Relaxed structures from a DFT study of gaseous Ir(hfac)(C2H4)2; name: bis(ethylene)(hexafluoroacetylacetonato)iridium

They can include metastable forms and fragments. An ion may have rearranged or come apart. Learned potentials proposed many of the starting structures.

The neutral form of Ir(hfac)(C2H4)2 (9 C, 6 F, 9 H, 1 Ir and 2 O atoms, singlet), relaxed in ωB97X-D3(BJ):
27
pbc="F F F"
Ir 0.786 0.112 -0.733
F -3.125 1.864 2.514
C -2.21 2.237 1.605
F -1.393 3.13 2.182
F -2.853 2.845 0.597
C -1.389 1.045 1.064
O -0.529 1.402 0.214
C -1.668 -0.239 1.547
C -0.982 -1.385 1.129
C -1.387 -2.751 1.727
F -2.366 -2.645 2.639
F -1.816 -3.567 0.752
F -0.33 -3.325 2.32
O -0.041 -1.485 0.296
H -2.457 -0.351 2.286
C 1.961 1.798 -1.14
C 1.027 1.603 -2.184
H 1.768 2.558 -0.374
H 3.02 1.574 -1.299
H 0.117 2.214 -2.219
H 1.357 1.227 -3.157
C 2.462 -1.104 -1.046
C 1.53 -1.299 -2.091
H 2.527 -1.835 -0.232
H 3.387 -0.546 -1.228
H 0.879 -2.181 -2.079
H 1.726 -0.895 -3.089

The cation of Ir(hfac)(C2H4)2 (9 C, 6 F, 9 H, 1 Ir and 2 O atoms, charge +1, doublet), relaxed in ωB97X-D3(BJ):
27
pbc="F F F"
Ir -0.4 -0.505 0.829
F 3.944 0.78 -0.399
C 3.016 1.724 -0.581
F 3.29 2.392 -1.701
F 3.048 2.571 0.451
C 1.624 1.051 -0.644
O 1.322 0.478 0.454
C 0.87 1.111 -1.815
C -0.386 0.516 -1.936
C -1.156 0.598 -3.276
F -1.346 -0.64 -3.743
F -0.489 1.308 -4.184
F -2.345 1.17 -3.064
O -1.034 -0.132 -1.05
H 1.281 1.641 -2.673
C -1.898 -2.056 0.87
C -2.475 -0.857 1.298
H -1.645 -2.843 1.587
H -2.019 -2.375 -0.172
H -2.684 -0.682 2.357
H -3.043 -0.245 0.588
C 0.659 -1.416 2.473
C 0.073 -0.227 2.915
H 0.23 -2.386 2.741
H 1.714 -1.422 2.173
H -0.825 -0.243 3.54
H 0.674 0.689 2.961

The anion of Ir(hfac)(C2H4)2 (9 C, 6 F, 9 H, 1 Ir and 2 O atoms, charge -1, doublet), relaxed in ωB97X-D3(BJ):
27
pbc="F F F"
Ir 0.785 0.109 -0.724
F -3.134 1.889 2.486
C -2.193 2.225 1.567
F -1.412 3.173 2.156
F -2.855 2.878 0.572
C -1.401 1.051 1.064
O -0.493 1.412 0.172
C -1.666 -0.234 1.537
C -0.992 -1.388 1.139
C -1.376 -2.725 1.71
F -2.379 -2.655 2.621
F -1.794 -3.604 0.756
F -0.339 -3.347 2.337
O 0 -1.484 0.268
H -2.461 -0.344 2.274
C 1.953 1.789 -1.122
C 1.016 1.587 -2.174
H 1.751 2.557 -0.366
H 3.017 1.586 -1.289
H 0.109 2.203 -2.21
H 1.357 1.227 -3.152
C 2.457 -1.101 -1.015
C 1.523 -1.302 -2.07
H 2.517 -1.837 -0.204
H 3.392 -0.56 -1.205
H 0.88 -2.19 -2.054
H 1.737 -0.915 -3.074
